Relaxed structures from a DFT study of SiH2CH3 adsorbed on Mo(110)

They can include metastable forms and reference structures, such as a clean host or a free molecule. Learned potentials proposed many of the starting structures, and made any amorphous part.

A slab (CH5Mo64Si), relaxed in rev-vdW-DF2 with the first 32 atoms held:
71
Lattice="10.9074 0 0 -3.6358 10.2836 0 0 0 25" pbc="T T F"
Mo 0 0 6
Mo 2.727 0 6
Mo 5.454 0 6
Mo 8.181 0 6
Mo -0.909 2.571 6
Mo 1.818 2.571 6
Mo 4.545 2.571 6
Mo 7.272 2.571 6
Mo -1.818 5.142 6
Mo 0.909 5.142 6
Mo 3.636 5.142 6
Mo 6.363 5.142 6
Mo -2.727 7.713 6
Mo 0 7.713 6
Mo 2.727 7.713 6
Mo 5.454 7.713 6
Mo 0.909 1.285 8.226
Mo 3.636 1.285 8.226
Mo 6.363 1.285 8.226
Mo 9.089 1.285 8.226
Mo 0 3.856 8.226
Mo 2.727 3.856 8.226
Mo 5.454 3.856 8.226
Mo 8.181 3.856 8.226
Mo -0.909 6.427 8.226
Mo 1.818 6.427 8.226
Mo 4.545 6.427 8.226
Mo 7.272 6.427 8.226
Mo -1.818 8.998 8.226
Mo 0.909 8.998 8.226
Mo 3.636 8.998 8.226
Mo 6.363 8.998 8.226
Mo 7.262 2.545 10.44
Mo 0.026 7.734 10.433
Mo 2.724 0.004 10.469
Mo 5.459 0.006 10.466
Mo 10.905 0.002 10.459
Mo 1.813 2.577 10.467
Mo 4.54 2.574 10.472
Mo 9.991 2.579 10.466
Mo 0.908 5.144 10.466
Mo 3.637 5.146 10.459
Mo 6.371 5.13 10.473
Mo -1.823 5.155 10.453
Mo -2.709 7.724 10.462
Mo 2.73 7.711 10.458
Mo 5.463 7.71 10.467
Mo 4.549 10.28 10.458
Mo 0.899 1.306 12.605
Mo 3.643 1.275 12.605
Mo 6.355 1.279 12.593
Mo 9.106 1.254 12.609
Mo 8.191 3.807 12.636
Mo 0.017 3.857 12.639
Mo 2.706 3.86 12.609
Mo 5.429 3.857 12.589
Mo -0.877 6.435 12.6
Mo 1.829 6.412 12.614
Mo 4.52 6.43 12.62
Mo -1.827 9.005 12.603
Mo 0.894 8.987 12.593
Mo 3.631 8.993 12.595
Mo 6.347 9.032 12.619
Mo 7.2 6.482 12.678
H 8.043 3.911 14.475
Si 8.696 5.473 14.51
H 7.172 6.307 14.513
C -1.91 5.537 16.364
H -1.04 4.913 16.617
H -1.698 6.572 16.667
H 8.121 5.171 16.919

A slab (CH5Mo64Si), relaxed in rev-vdW-DF2 with the first 32 atoms held:
71
Lattice="10.9074 0 0 -3.6358 10.2836 0 0 0 25" pbc="T T F"
Mo 0 0 6
Mo 2.727 0 6
Mo 5.454 0 6
Mo 8.181 0 6
Mo -0.909 2.571 6
Mo 1.818 2.571 6
Mo 4.545 2.571 6
Mo 7.272 2.571 6
Mo -1.818 5.142 6
Mo 0.909 5.142 6
Mo 3.636 5.142 6
Mo 6.363 5.142 6
Mo -2.727 7.713 6
Mo 0 7.713 6
Mo 2.727 7.713 6
Mo 5.454 7.713 6
Mo 0.909 1.285 8.226
Mo 3.636 1.285 8.226
Mo 6.363 1.285 8.226
Mo 9.089 1.285 8.226
Mo 0 3.856 8.226
Mo 2.727 3.856 8.226
Mo 5.454 3.856 8.226
Mo 8.181 3.856 8.226
Mo -0.909 6.427 8.226
Mo 1.818 6.427 8.226
Mo 4.545 6.427 8.226
Mo 7.272 6.427 8.226
Mo -1.818 8.998 8.226
Mo 0.909 8.998 8.226
Mo 3.636 8.998 8.226
Mo 6.363 8.998 8.226
Mo 2.741 0.021 10.437
Mo 6.347 5.121 10.437
Mo -2.716 7.705 10.444
Mo -0.91 2.571 10.456
Mo 1.813 2.573 10.468
Mo 4.546 2.57 10.47
Mo 7.275 2.567 10.466
Mo 0.901 5.147 10.466
Mo 3.632 5.145 10.468
Mo 9.082 5.138 10.467
Mo 0.001 7.721 10.467
Mo 2.726 7.713 10.456
Mo 5.459 7.708 10.473
Mo -3.63 10.28 10.473
Mo 1.823 10.282 10.466
Mo 4.549 10.281 10.457
Mo 0.898 1.305 12.604
Mo 3.642 1.288 12.598
Mo 6.362 1.285 12.598
Mo 9.097 1.283 12.612
Mo 5.454 3.85 12.598
Mo 8.192 3.844 12.599
Mo -0.002 3.854 12.616
Mo 2.729 3.855 12.6
Mo 1.82 6.43 12.616
Mo 4.523 6.431 12.604
Mo 7.262 6.42 12.642
Mo -1.815 9.01 12.642
Mo 0.924 8.992 12.599
Mo 3.64 8.992 12.612
Mo 6.304 9.04 12.608
Mo -0.86 6.393 12.665
H 6.967 6.895 14.414
H -2.355 9.128 14.416
Si -2.308 7.416 14.553
C -2.215 7.349 16.427
H 8.626 6.305 16.764
H -1.258 7.771 16.764
H 7.873 7.922 16.886
